Relaxed point defects in AgInMg2S4 (Pmn21)

Each is one defect in a periodic cell, named by the atoms that it adds and removes. Nearby atoms may have rearranged, and its site needn't be the most stable one. Unless it was free, the lattice is the bulk crystal's, which may come from another functional.

Ag in place of one In atom (Ag7In5Mg12S24, charge -2), relaxed in r2SCAN+rVV10:
48
Lattice="0 6.9392 -6.6012 8.1669 0 -6.6012 -8.1669 -6.9392 -6.6012" pbc="T T T"
S 0.013 -1.233 -17.226
Ag -0.018 1.192 -16.431
S -0.008 -5.669 -14.051
S -2.093 -2.359 -14.089
S 2.083 -2.369 -14.088
S 6.08 4.605 -14.092
S -4.086 1.15 -13.926
S 4.091 1.166 -13.898
S -0.005 1.263 -13.885
In -4.052 -1.189 -13.176
Ag 0.002 -1.135 -13.161
Mg -2.017 2.28 -13.205
Mg 2 2.29 -13.216
Mg -2.036 -4.616 -13.144
S -2.053 -4.564 -10.792
S 2.029 -4.551 -10.792
S 6.142 2.336 -10.786
S -4.079 -1.252 -10.711
S 4.08 -1.245 -10.732
S -2.02 2.356 -10.736
S 2.012 2.37 -10.748
S 4.088 5.647 -10.734
S -0.001 -1.176 -10.575
In -0.006 1.191 -9.963
Ag -4.03 -5.78 -9.88
Mg -2.055 -2.378 -9.918
Mg 2.045 -2.371 -9.924
Mg -6.164 -2.298 -9.947
Ag 4.071 1.148 -9.861
Ag -4.175 1.181 -9.865
Mg 2.042 4.647 -9.9
Mg 6.19 4.657 -9.936
S 2.093 -2.335 -7.454
S 0.006 1.294 -7.463
S 2.105 4.6 -7.466
S -2.1 -2.342 -7.446
S 4.088 1.161 -7.325
In -4.114 -1.203 -6.611
In 4.087 -1.191 -6.594
Ag -0.009 -1.134 -6.585
Mg -2.037 2.32 -6.625
Mg 2.051 2.318 -6.61
Mg -6.12 -4.636 -6.546
Ag 0.003 5.794 -6.499
S 2.009 2.313 -4.177
S -0.001 -1.146 -4.02
Mg -2.052 -2.298 -3.329
In -0.012 1.23 -3.301

Ag in place of one In atom (Ag7In5Mg12S24, charge -1, atomic moments summing to 0.8 μB), relaxed in r2SCAN+rVV10:
48
Lattice="0 6.9392 -6.6012 8.1669 0 -6.6012 -8.1669 -6.9392 -6.6012" pbc="T T T"
S -0.003 -1.234 -17.232
Ag 0.003 1.169 -16.445
S 0.005 -5.691 -14.058
S -2.083 -2.368 -14.068
S 2.075 -2.352 -14.083
S 6.08 4.604 -14.081
S -4.087 1.153 -13.936
S 4.065 1.174 -13.92
S -0.042 1.278 -13.911
Mg -2.007 -4.636 -13.173
In -4.059 -1.196 -13.199
Ag -0.001 -1.118 -13.177
Mg -2.043 2.297 -13.173
Mg 1.981 2.295 -13.203
S -1.949 -4.566 -10.758
S 1.957 -4.558 -10.813
S 6.155 2.314 -10.781
S -4.076 -1.274 -10.723
S 4.074 -1.259 -10.731
S -2.063 2.347 -10.711
S 2.001 2.358 -10.742
S 4.102 5.666 -10.72
S 0.001 -1.159 -10.597
Ag -3.992 -5.74 -9.911
Mg -6.164 -2.295 -9.934
Mg -2.025 -2.324 -9.88
Mg 2.035 -2.339 -9.912
Ag 4.073 1.142 -9.853
Ag -4.223 1.174 -9.891
In -0.019 1.201 -9.934
Mg 2.052 4.641 -9.903
Mg 6.178 4.622 -9.919
S 2.092 -2.341 -7.455
S 2.1 4.597 -7.467
S -2.104 -2.337 -7.431
S 0.001 1.292 -7.445
S 4.104 1.163 -7.302
Mg -6.126 -4.633 -6.605
In -4.117 -1.188 -6.607
In 4.088 -1.198 -6.589
Ag -0.002 -1.132 -6.589
Mg -2.051 2.316 -6.624
Mg 2.055 2.316 -6.615
Ag 0.007 5.773 -6.512
S 2.047 2.32 -4.165
S 0.009 -1.159 -4.03
Mg -2.046 -2.287 -3.316
In 0.007 1.206 -3.313

Mg in place of one S atom (Ag6In6Mg13S23, charge +2), relaxed in r2SCAN+rVV10:
48
Lattice="0 6.9392 -6.6012 8.1669 0 -6.6012 -8.1669 -6.9392 -6.6012" pbc="T T T"
S -0.006 -1.087 -17.109
In 0.659 1.358 -16.622
S -0.006 -5.763 -14.115
S 0.078 1.251 -14.088
S -2.103 -2.317 -13.956
S 6.067 4.604 -13.991
S 2.09 -2.587 -13.892
S 4.02 1.178 -13.934
S -4.118 1.239 -13.6
Mg -1.965 -4.626 -13.178
Ag 0.029 -1.109 -13.21
Mg -1.897 2.268 -13.196
In -4.105 -1.223 -13.052
Mg 1.987 2.251 -13.055
S 3.923 -1.626 -10.861
S -1.623 -4.578 -10.77
S -2.277 2.237 -10.697
S 5.975 2.341 -10.709
S -4.119 -1.287 -10.565
S -0.056 -1.097 -10.626
S 1.904 2.281 -10.616
S 4.043 5.701 -10.547
Ag -3.781 -5.673 -10.292
Mg -2.016 -2.369 -9.894
Mg -6.222 -2.298 -9.912
Ag -4.698 1.206 -9.876
Ag 3.951 0.956 -9.822
In -0.198 1.235 -9.814
Mg 1.994 4.593 -9.787
Mg 6.135 4.687 -9.796
Mg 1.936 -1.663 -9.485
Mg -6.032 -4.923 -8.157
S -2.067 -2.383 -7.447
S 4.11 1.125 -7.262
S -0.043 1.286 -7.338
S 2.068 4.593 -7.335
S 2.109 -2.36 -7.244
In -4.061 -1.164 -6.771
Ag -0.023 -1.129 -6.553
Mg -2.101 2.324 -6.552
Mg 2.062 2.281 -6.566
In 4.126 -1.198 -6.408
Ag -0.025 5.77 -6.416
Mg -5.095 -3.99 -5.293
S -0.1 -1.32 -4.011
S 1.939 2.23 -4.003
In -0.296 1.021 -3.365
Mg -2.134 -2.418 -3.219

Mg in place of one S atom (Ag6In6Mg13S23, charge +4), loosely relaxed in r2SCAN+rVV10:
48
Lattice="0 6.9392 -6.6012 8.1669 0 -6.6012 -8.1669 -6.9392 -6.6012" pbc="T T T"
S -0.075 -1.078 -17.143
In 0.041 1.244 -16.434
S -3.757 1.04 -14.072
S 0.041 -5.557 -13.96
S 0.02 1.455 -13.988
S 6.049 4.664 -14.046
S -2.01 -2.482 -13.909
S 2.052 -2.429 -13.945
Ag -0.007 -0.969 -13.935
S 4.008 1.227 -13.845
In -4.057 -1.234 -13.151
Mg -2.012 2.418 -13.107
Mg 2.04 2.379 -13.037
Mg 0.055 -3.403 -12.51
S 1.875 -4.492 -11.02
S -1.788 -4.441 -10.973
S -4.197 -1.107 -10.687
S 4.08 -1.102 -10.651
S 6.175 2.392 -10.668
S -2.139 2.55 -10.683
S 4.131 5.736 -10.652
S 2.011 2.419 -10.622
Ag -4.008 -5.704 -10.018
Mg -6.225 -2.19 -9.862
Mg 6.107 4.646 -9.818
Mg 2.098 4.761 -9.814
Mg -2.72 -2.667 -9.688
Ag -3.99 1.176 -9.694
Ag 4.118 1.287 -9.742
Mg 2.848 -2.827 -9.596
In -0.085 1.874 -9.616
S 2.027 -2.358 -7.415
S -2.158 -2.276 -7.421
S 2.06 4.667 -7.378
S 3.811 1.091 -7.272
S -0.107 1.288 -7.301
Mg -5.796 -4.892 -6.861
Mg 5.89 2.02 -6.806
Ag -0.024 -1.156 -6.572
In 4.02 -1.233 -6.504
In -4.122 -1.117 -6.487
Mg -2.126 2.406 -6.503
Mg 1.935 2.403 -6.484
Ag -0.056 5.825 -6.509
S 0.093 -1.057 -4.025
S 2.072 2.473 -4.043
Mg -1.983 -2.01 -3.274
In 0.05 1.282 -3.297

Mg in place of one S atom (Ag6In6Mg13S23, charge -2), loosely relaxed in r2SCAN+rVV10:
48
Lattice="0 6.9392 -6.6012 8.1669 0 -6.6012 -8.1669 -6.9392 -6.6012" pbc="T T T"
S 0.046 -1.3 -17.278
Ag -0.02 -0.09 -15.229
S 0.022 -5.595 -14.285
S -1.997 -2.351 -14.031
S 2.01 -2.314 -14.013
S -3.918 1.11 -13.878
S 6.049 4.64 -13.891
S 4.003 1.105 -13.815
Mg -2.084 -4.764 -13.425
In -3.99 -1.208 -13.064
S -0.028 0.745 -12.987
Mg 1.956 2.201 -12.965
Mg -1.99 2.232 -12.803
Mg -0.022 -1.691 -12.478
S -2.206 -4.591 -11.067
S 2.229 -4.54 -11.027
S 4.023 -1.317 -10.652
S -3.945 -1.201 -10.601
S 5.98 2.345 -10.64
S 1.929 2.509 -10.591
S 4.042 5.636 -10.641
S -1.903 2.331 -10.395
Mg -1.877 -2.401 -9.958
Mg 1.838 -2.282 -9.969
Mg -6.054 -2.286 -9.904
Ag 3.839 1.085 -9.917
Mg 6.153 4.64 -9.929
Ag -3.837 -5.895 -9.783
Ag -4.128 1.255 -9.772
In 0.024 -4.507 -9.689
In 0.181 0.698 -9.663
Mg 1.99 4.7 -9.72
S 2.053 -2.509 -7.469
S -2.125 -2.508 -7.427
S 3.966 1.07 -7.355
S 2.117 4.644 -7.269
Mg -6.06 -4.714 -6.791
S -0.018 1.258 -6.794
Ag -0.016 -1.311 -6.564
Ag -0.018 6.03 -6.589
In -4.059 -1.268 -6.523
In 3.949 -1.249 -6.515
Mg -2.139 2.323 -6.495
Mg 2.088 2.335 -6.432
S 2.194 2.335 -3.998
S -0.056 -1.197 -3.938
In -0.01 1.252 -3.682
Mg -2.081 -2.327 -3.135

Mg in place of one S atom (Ag6In6Mg13S23, charge -4), loosely relaxed in r2SCAN+rVV10:
48
Lattice="0 6.9392 -6.6012 8.1669 0 -6.6012 -8.1669 -6.9392 -6.6012" pbc="T T T"
S -0.029 -0.982 -17.153
In 0.066 1.589 -16.046
Mg 3.825 3.331 -15.796
S -0.005 -5.547 -14.168
S -2.154 -2.277 -14.196
S -4.163 1.228 -14.077
S 3.996 1.462 -14.142
S 5.997 4.741 -14.127
S 2.135 -2.11 -14.03
Mg -2.08 -4.566 -13.313
In -4.149 -1.11 -13.347
Mg -2.146 2.395 -13.17
S -0.357 0.799 -13.128
Mg 1.733 2.043 -13.097
Ag -0.053 -1.73 -12.359
S -2.123 -4.843 -10.974
S 3.899 5.606 -11.001
S 2.368 -4.556 -10.934
S -4.048 -1.401 -10.905
S 6.085 2.485 -10.797
S -2.307 2.96 -10.783
S 1.76 2.317 -10.691
Mg -1.828 -2.515 -10.37
Mg 1.364 -2.367 -10.186
In -0.435 0.678 -10.225
Mg 6.056 4.849 -10.057
Ag -4.171 -5.927 -10.025
Ag -3.388 0.776 -10.008
Mg 1.89 4.609 -10.033
Ag 3.965 1.465 -9.906
Mg -6.187 -2.097 -9.821
S 3.603 -1.142 -9.793
S -1.955 -2.561 -7.943
S 1.815 -2.669 -7.563
S 1.942 4.769 -7.571
S -0.043 1.418 -7.302
S 3.954 1.359 -7.311
In 3.754 -1.111 -7.003
Ag -0.227 -1.05 -6.904
Mg -6.124 -4.397 -6.697
Mg -2.094 2.419 -6.658
Mg 1.929 2.51 -6.616
In -3.683 -1.169 -6.358
Ag -0.117 5.957 -6.447
S -0.033 -0.95 -4.187
S 2.028 2.569 -4.161
In 0.016 1.401 -3.452
Mg -2.184 -1.717 -3.408

Mg in place of one S atom (Ag6In6Mg13S23, charge +3, atomic moments summing to 0.5 μB), loosely relaxed in r2SCAN+rVV10:
48
Lattice="0 6.9392 -6.6012 8.1669 0 -6.6012 -8.1669 -6.9392 -6.6012" pbc="T T T"
S -0.07 -1.05 -17.127
In 0.017 1.292 -16.424
S -3.781 1.074 -14.066
S 0.032 -5.517 -14.002
S 2.105 -2.41 -13.951
Ag 0.044 -0.989 -13.972
S -0.009 1.447 -13.982
S 6.037 4.7 -13.986
S -2.007 -2.449 -13.934
S 3.986 1.209 -13.777
In -4.035 -1.21 -13.154
Mg -2.038 2.42 -13.023
Mg 2.007 2.387 -12.974
Mg 0.043 -3.344 -12.415
S -1.831 -4.401 -10.976
S 1.837 -4.426 -11.015
S -4.178 -1.095 -10.681
S 4.17 -1.117 -10.585
S 1.81 2.44 -10.6
S 6.109 2.383 -10.644
S -2.165 2.584 -10.618
S 4.077 5.739 -10.644
Ag -4.027 -5.682 -10.03
Mg -6.209 -2.185 -9.864
Ag 3.908 1.327 -9.862
Mg 6.085 4.662 -9.855
In -0.176 1.113 -9.831
Mg 2.031 4.719 -9.791
Mg 3.173 -3.022 -9.552
Mg -2.652 -2.586 -9.649
Ag -3.866 1.13 -9.604
S 2.076 -2.409 -7.494
S -2.106 -2.276 -7.377
S 2.062 4.724 -7.351
S 3.818 1.118 -7.313
S -0.13 1.357 -7.343
Mg -5.826 -4.867 -6.836
Mg 5.89 2.061 -6.842
Ag 0.074 -1.056 -6.676
Mg 1.901 2.413 -6.563
In 3.977 -1.197 -6.506
Mg -2.119 2.408 -6.5
Ag -0.055 5.899 -6.5
In -4.074 -1.134 -6.411
S 0.122 -1.009 -4.074
S 2.054 2.498 -4.101
In 0.033 1.312 -3.344
Mg -1.859 -2.044 -3.219

Mg in place of one S atom (Ag6In6Mg13S23, charge +1, atomic moments summing to 0.6 μB), loosely relaxed in r2SCAN+rVV10:
48
Lattice="0 6.9392 -6.6012 8.1669 0 -6.6012 -8.1669 -6.9392 -6.6012" pbc="T T T"
S -0.05 -1.151 -17.101
In 0.564 1.322 -16.58
S -0.054 -5.79 -14.123
S -2.093 -2.357 -13.954
S 0.066 1.23 -14.006
S 4.032 1.223 -14.022
S 6.054 4.609 -14.021
S 2.142 -2.564 -13.883
S -4.071 1.162 -13.811
Ag 0.04 -1.15 -13.156
Mg -1.915 2.262 -13.189
Mg -1.982 -4.65 -13.13
In -4.102 -1.25 -13.076
Mg 2.016 2.264 -13.056
S 3.974 -1.406 -10.856
S -2.576 2.304 -10.792
S -1.694 -4.589 -10.726
S 6.009 2.33 -10.744
S -4.133 -1.249 -10.596
S -0.043 -1.102 -10.601
S 2.069 2.285 -10.639
S 4.048 5.692 -10.558
Ag -3.743 -5.749 -9.915
Mg -6.215 -2.287 -9.908
Mg -2.017 -2.338 -9.912
Ag -4.887 1.281 -9.937
In -0.196 1.353 -9.901
Mg 2.019 4.555 -9.796
Mg 6.109 4.629 -9.796
Ag 4.037 0.945 -9.737
Mg 1.962 -1.765 -9.567
Mg -6.099 -4.896 -8.096
S -2.085 -2.389 -7.461
S 2.109 -2.356 -7.281
S -0.019 1.267 -7.32
S 2.063 4.567 -7.333
S 4.104 1.138 -7.203
In -4.027 -1.085 -6.769
Ag -0.032 -1.135 -6.553
Mg -2.069 2.321 -6.59
Mg 2.039 2.264 -6.516
In 4.116 -1.2 -6.414
Ag -0.027 5.75 -6.411
Mg -4.837 -3.932 -5.355
S -0.086 -1.353 -4.002
S 1.956 2.229 -3.957
In -0.272 1.006 -3.398
Mg -2.165 -2.417 -3.258

Mg in place of one S atom (Ag6In6Mg13S23, charge -3, atomic moments summing to 0.6 μB), loosely relaxed in r2SCAN+rVV10:
48
Lattice="0 6.9392 -6.6012 8.1669 0 -6.6012 -8.1669 -6.9392 -6.6012" pbc="T T T"
S -0.035 -1.111 -17.206
In -0.058 1.314 -16.21
Mg 3.739 3.293 -15.852
S 4.01 1.487 -14.157
S 6.034 4.711 -14.157
S 0.008 -5.558 -14.119
S -2.116 -2.256 -14.149
S 2.155 -2.116 -13.963
S -0.246 0.898 -13.523
Mg -2.071 -4.572 -13.312
In -4.14 -1.095 -13.344
Mg -2.114 2.426 -13.303
Mg 1.819 2.103 -13.086
Ag -0.032 -1.481 -12.316
S -2.528 2.978 -10.966
S 3.932 5.585 -11.006
S -2.118 -4.777 -10.938
S -4.09 -1.345 -10.898
S 2.052 -4.529 -10.805
S 6.073 2.406 -10.781
S 1.686 2.295 -10.69
Mg -1.863 -2.399 -10.419
Mg 1.314 -2.209 -10.111
In -0.445 0.761 -10.053
Ag -4.172 -5.959 -10.016
Mg 1.913 4.6 -10.042
Mg 6.031 4.75 -10.018
Ag -3.222 0.725 -9.862
Ag 3.895 1.455 -9.902
Mg -6.154 -2.148 -9.761
S 3.607 -1.163 -9.798
S -1.856 -2.498 -8.004
S 1.992 4.736 -7.585
S -4.173 -5.695 -7.461
S 1.81 -2.607 -7.509
S 3.979 1.323 -7.302
S -0.007 1.436 -7.337
In 3.816 -1.143 -7.01
Ag -0.233 -1.002 -6.794
Mg -6.126 -4.404 -6.637
Mg -2.077 2.411 -6.648
Mg 1.973 2.498 -6.588
Ag -0.069 5.917 -6.521
In -3.627 -1.169 -6.348
S -0.023 -0.98 -4.16
S 2.023 2.532 -4.136
Mg -2.183 -1.782 -3.439
In 0.016 1.362 -3.399

Mg in place of one Ag atom (Ag5In6Mg13S24, charge +1), loosely relaxed in r2SCAN+rVV10:
48
Lattice="0 6.9392 -6.6012 8.1669 0 -6.6012 -8.1669 -6.9392 -6.6012" pbc="T T T"
S 0.006 -1.183 -17.189
In -0.004 1.176 -16.524
S 0.005 -5.665 -14.015
S -2.012 -2.304 -14.019
S 2.033 -2.299 -14.026
S 0.006 1.188 -13.996
S 6.09 4.601 -14.047
S -4.07 1.171 -13.931
S 4.087 1.173 -13.925
Mg -2.043 -4.658 -13.192
In -4.1 -1.173 -13.185
Mg 0.01 -1.149 -13.24
Mg -2.049 2.329 -13.197
Mg 2.062 2.334 -13.201
S 1.989 -4.593 -10.756
S -0.001 -1.145 -10.765
S -2.019 2.345 -10.765
S 2.011 2.34 -10.766
S 6.163 2.326 -10.751
S -2.001 -4.602 -10.745
S -4.077 -1.272 -10.719
S 4.083 -1.283 -10.73
S 4.089 5.654 -10.726
Ag -4.107 -5.813 -9.883
Mg -6.117 -2.33 -9.915
Mg -2.033 -2.309 -9.926
Mg 2.038 -2.305 -9.914
Ag -4.103 1.143 -9.866
Ag 4.076 1.129 -9.86
In -0.007 1.229 -9.914
Mg 2.044 4.629 -9.9
Mg 6.122 4.607 -9.916
S -2.086 -2.344 -7.488
S 2.064 -2.335 -7.477
S -0.005 1.25 -7.453
S 2.107 4.585 -7.451
S 4.088 1.165 -7.316
Mg -6.116 -4.648 -6.598
In -4.047 -1.163 -6.584
In 4.081 -1.194 -6.599
Mg -2.03 2.313 -6.598
Mg 2.038 2.29 -6.601
Ag 0.018 5.786 -6.558
Ag -0.011 -1.147 -6.542
S 1.993 2.333 -4.155
S 0.002 -1.176 -4.008
Mg -2.038 -2.307 -3.285
In -0.006 1.176 -3.289

In in place of one S atom (Ag6In7Mg12S23, charge +1), relaxed in r2SCAN+rVV10:
48
Lattice="0 6.9392 -6.6012 8.1669 0 -6.6012 -8.1669 -6.9392 -6.6012" pbc="T T T"
S -0.112 -1.074 -17.203
In 0.53 1.373 -16.556
S 1.998 -2.314 -14.179
S 0.033 -5.734 -14.07
S -2.054 -2.423 -14.031
S -0.021 1.276 -13.997
S 6.057 4.572 -14.009
S -4.046 1.068 -13.923
S 4.017 1.158 -13.822
In -4.079 -1.312 -13.26
Ag -0.046 -1.089 -13.203
Mg -2.027 2.301 -13.243
Mg -1.971 -4.677 -13.124
Mg 1.946 2.271 -13.116
S -4.122 -1.366 -10.777
S -1.796 -4.599 -10.73
S 4.041 -1.254 -10.715
S -2.19 2.321 -10.746
S 1.939 2.3 -10.672
S 6.032 2.34 -10.731
S -0.065 -1.105 -10.626
S 4.026 5.634 -10.586
Mg -6.282 -2.205 -10.053
Ag -3.812 -5.801 -9.933
Mg -2.056 -2.376 -9.908
In -0.142 1.256 -9.876
Mg 6.135 4.645 -9.856
Mg 1.972 4.581 -9.821
Ag 4.001 1.098 -9.72
Ag -3.98 0.811 -9.645
Mg 1.988 -1.533 -9.525
Mg -6.027 -4.697 -8.019
S -2.142 -2.34 -7.459
S -0.03 1.26 -7.384
S 2.033 4.507 -7.382
S 2.093 -2.346 -7.311
S 4.097 1.126 -7.194
In -4.167 -1.238 -6.629
Ag -0.062 -1.163 -6.557
Mg -2.079 2.291 -6.56
Mg 2.039 2.242 -6.491
Ag -0.019 5.764 -6.492
In 4.117 -1.222 -6.429
In -5.234 -4.241 -4.912
S -0.081 -1.265 -4.014
S 1.935 2.267 -3.967
In -0.23 1.075 -3.322
Mg -2.121 -2.334 -3.229

In in place of one S atom (Ag6In7Mg12S23, charge +3), relaxed in r2SCAN+rVV10:
48
Lattice="0 6.9392 -6.6012 8.1669 0 -6.6012 -8.1669 -6.9392 -6.6012" pbc="T T T"
S 0.016 -1.079 -17.242
In 0.017 1.221 -16.408
S -0.036 -5.812 -14.073
S -2.055 -2.431 -14.013
S 1.969 -2.354 -14.044
S -4.025 1.049 -13.976
S 4.038 1.125 -13.854
S -0.016 1.226 -13.938
Mg -2.059 -4.739 -13.265
Mg -2.099 2.305 -13.26
In -4.065 -1.273 -13.187
Mg 2.007 2.236 -13.079
Ag -0.081 -1.183 -12.983
S -1.896 -4.552 -10.808
S -2.289 2.335 -10.788
S 6.234 2.331 -10.835
S -4.074 -1.233 -10.707
S 4.089 5.546 -10.651
S 3.855 -1.415 -10.635
S 1.948 2.193 -10.642
S 0.158 -1.196 -10.444
In 2.22 -3.455 -10.06
In -0.281 1.244 -10.04
Ag -3.859 -5.887 -9.943
Mg -2.015 -2.284 -9.885
Mg -6.143 -2.225 -9.907
Ag 4.235 1.196 -9.937
Ag -4.269 1.097 -9.766
Mg 2.033 4.517 -9.792
Mg 6.201 4.62 -9.842
Mg 2.035 -0.305 -8.878
Mg -6.067 -4.735 -7.726
S 2.153 -2.426 -7.52
S 0.147 1.105 -7.523
S -1.996 4.446 -7.49
S -2.161 -2.34 -7.438
S 3.978 0.923 -7.358
S 2.111 4.462 -7.362
Mg -1.963 2.149 -6.668
In -4.195 -1.26 -6.584
Ag -0.033 -1.302 -6.563
Ag 0.034 5.687 -6.563
In 4.24 -1.426 -6.471
Mg 2.078 2.245 -6.405
S 0.003 -1.318 -4.053
S 2.032 2.28 -3.916
Mg -2.103 -2.304 -3.309
In -0.074 1.021 -3.333

In in place of one S atom (Ag6In7Mg12S23, charge +5), loosely relaxed in r2SCAN+rVV10:
48
Lattice="0 6.9392 -6.6012 8.1669 0 -6.6012 -8.1669 -6.9392 -6.6012" pbc="T T T"
S -0.159 -1.392 -17.301
In -0.552 0.771 -16.409
S 0.261 1.038 -14.146
S 4.096 1.433 -14.088
S -0.002 -5.713 -14.017
S -2.065 -2.341 -13.998
S 5.972 4.64 -13.977
S 2.13 -2.484 -13.85
S -3.921 1.18 -13.784
Mg -1.604 2.184 -13.274
Mg -2.039 -4.659 -13.244
Mg 2.05 2.42 -13.212
In -4.109 -1.344 -13.115
Ag -0.011 -1.269 -13.012
S 3.957 -1.542 -10.879
S -2.006 2.498 -10.857
S -1.951 -4.52 -10.771
S 1.916 2.277 -10.774
S 5.946 2.136 -10.73
S -4.175 -1.282 -10.639
S -0.141 -1.095 -10.524
S 4.034 5.623 -10.517
Ag -3.942 -5.845 -10.007
Mg -6.241 -2.265 -9.861
Ag -3.66 0.975 -9.903
Mg -2.119 -2.303 -9.782
In -0.074 1.254 -9.775
Mg 6.001 4.398 -9.824
Mg 1.98 4.546 -9.781
Ag 3.855 1.218 -9.66
Mg 1.953 -1.523 -9.495
Mg -6.047 -4.88 -8.043
S -2.314 -2.427 -7.318
S 1.96 -2.227 -7.26
S -0.039 1.25 -7.335
S 2.039 4.534 -7.336
S 4.043 1.119 -7.2
In -4.184 -0.8 -6.761
Ag -0.046 5.758 -6.655
Ag -0.264 -1.158 -6.508
Mg 2.024 2.262 -6.457
Mg -2.003 2.398 -6.532
In 4.031 -1.197 -6.367
In -4.194 -3.693 -5.679
S -0.021 -1.258 -4.003
S 1.942 2.282 -3.91
In -0.223 1.043 -3.286
Mg -2.047 -2.195 -3.153

In in place of one S atom (Ag6In7Mg12S23, charge -1), loosely relaxed in r2SCAN+rVV10:
48
Lattice="0 6.9392 -6.6012 8.1669 0 -6.6012 -8.1669 -6.9392 -6.6012" pbc="T T T"
S 0.005 -1.113 -17.276
In 0.003 1.207 -16.191
S -0.102 -5.6 -14.163
S -2.146 -2.361 -14.134
S 2.05 -2.269 -14.118
S 6.122 4.678 -14.068
S -4.37 1.136 -14.044
In -0.019 0.967 -13.433
Mg -2.116 -4.642 -13.224
In -4.095 -1.154 -13.199
Mg -2.446 2.148 -12.998
Mg 2.409 2.183 -12.998
Ag -0.079 -1.841 -12.827
S 6.21 2.412 -10.915
S -1.935 -4.568 -10.838
S 1.936 -4.57 -10.85
S -4.056 -1.238 -10.729
S 4.042 -1.24 -10.724
S 4.112 5.754 -10.718
S -2.11 2.457 -10.576
S 2.206 2.492 -10.568
S 0.002 -1.247 -10.421
In 0.059 1.261 -10.291
Ag -4.035 -5.642 -9.975
Mg -6.157 -2.253 -9.995
Mg 6.168 4.678 -9.993
Ag 4.257 1.149 -9.885
Ag -4.238 1.199 -9.884
Mg 2.055 4.782 -9.866
Mg -2.087 -2.385 -9.838
Mg 2.079 -2.399 -9.829
S 0.099 1.217 -7.665
S -2.145 -2.536 -7.391
S 2.126 -2.491 -7.383
S -3.819 1.105 -7.364
S 4.074 1.123 -7.354
S 2.057 4.643 -7.437
Mg -1.827 2.341 -6.772
Ag -0.037 -1.162 -6.737
Mg 2.035 2.309 -6.743
Mg -6.281 -4.579 -6.642
In -4.067 -1.205 -6.598
In 4.072 -1.215 -6.582
Ag 0.022 5.932 -6.573
S 2.008 2.403 -4.277
S 0.012 -1.101 -4.12
In 0.014 1.26 -3.418
Mg -2.03 -2.176 -3.295

In in place of one S atom (Ag6In7Mg12S23, charge -3), loosely relaxed in r2SCAN+rVV10:
48
Lattice="0 6.9392 -6.6012 8.1669 0 -6.6012 -8.1669 -6.9392 -6.6012" pbc="T T T"
S -0.022 -1.055 -17.266
In -0.243 1.284 -16.124
S -2.117 -2.674 -14.3
S -0.098 -5.768 -14.122
S 6.041 4.674 -14.031
S -4.205 1.191 -13.901
S 4.116 1.169 -13.944
In -0.042 0.737 -13.399
Mg -2.151 -4.782 -13.231
Ag 0.154 -1.934 -13.034
In -2.605 -0.585 -12.976
Mg -2.31 2.464 -12.971
Mg 2.212 2.25 -12.896
S 6.209 2.342 -11.003
S -2.127 -4.568 -10.84
S 1.771 -4.596 -10.774
S -3.908 -1.215 -10.814
S 3.945 -1.21 -10.762
S 4.095 5.746 -10.682
S -0.031 -1.295 -10.472
In -0.086 1.328 -10.542
S -2.352 2.543 -10.507
S 2.186 2.536 -10.512
Mg -6.084 -2.222 -10.268
Mg 6.18 4.617 -10.063
Ag -4.392 1.091 -9.904
Ag 4.246 1.175 -9.884
Ag -4.169 -5.666 -9.798
Mg -2.082 -2.383 -9.771
Mg 2.005 -2.389 -9.834
Mg 2.079 4.782 -9.627
S 0.017 1.277 -7.812
S -5.938 -2.594 -7.741
S 2.038 -2.48 -7.375
S 3.987 1.048 -7.363
S -2.11 -2.26 -7.327
S 2.302 4.702 -7.283
Mg -1.937 2.289 -6.879
Mg 1.96 2.402 -6.863
In -4.244 -1.183 -6.659
Mg -6.257 -4.754 -6.588
Ag 0.038 -0.948 -6.619
Ag 0.132 5.651 -6.608
In 3.986 -1.244 -6.523
S 1.956 2.351 -4.351
S 0.013 -1.14 -4.036
In 0.001 1.252 -3.377
Mg -2.118 -2.113 -3.268

In in place of one S atom (Ag6In7Mg12S23, charge +2, atomic moments summing to 0.6 μB), loosely relaxed in r2SCAN+rVV10:
48
Lattice="0 6.9392 -6.6012 8.1669 0 -6.6012 -8.1669 -6.9392 -6.6012" pbc="T T T"
S -0.022 -1.061 -17.174
In 0.113 1.346 -16.441
S -0.075 -5.808 -14.076
S 6.169 4.486 -14.084
S -2.086 -2.457 -14.017
S 1.995 -2.356 -14.033
S -4.07 1.05 -13.919
S -0.063 1.208 -13.88
S 4.038 1.138 -13.834
Mg -2.111 2.308 -13.263
Mg -2.099 -4.75 -13.209
In -4.08 -1.289 -13.183
Mg 1.964 2.233 -13.094
Ag -0.091 -1.209 -13.026
S 6.228 2.379 -10.868
S -2.005 -4.588 -10.783
S -2.25 2.376 -10.791
S -4.084 -1.309 -10.709
S 1.982 2.222 -10.655
S 3.922 -1.284 -10.642
S 4.061 5.545 -10.645
S 0.143 -1.181 -10.472
In 2.516 -3.674 -10.096
In -0.246 1.242 -10.13
Ag -3.931 -5.908 -9.883
Mg -1.998 -2.324 -9.904
Mg -6.194 -2.213 -9.899
Ag 4.275 1.207 -9.915
Mg 2.008 4.527 -9.788
Mg 6.189 4.647 -9.84
Ag -4.061 0.949 -9.709
Mg 2.04 -0.38 -8.963
Mg -6.1 -4.735 -7.745
S 0.138 1.12 -7.566
S 2.155 -2.443 -7.545
S -2.155 -2.335 -7.449
S 2.077 4.471 -7.356
S 3.955 0.925 -7.344
Mg -1.953 2.171 -6.705
Ag -0.013 -1.274 -6.59
In -4.172 -1.245 -6.565
In 4.201 -1.43 -6.471
Ag 0.029 5.713 -6.467
Mg 2.047 2.236 -6.416
S -0.003 -1.29 -4.068
S 1.988 2.288 -3.913
Mg -2.103 -2.268 -3.305
In -0.125 1.046 -3.335
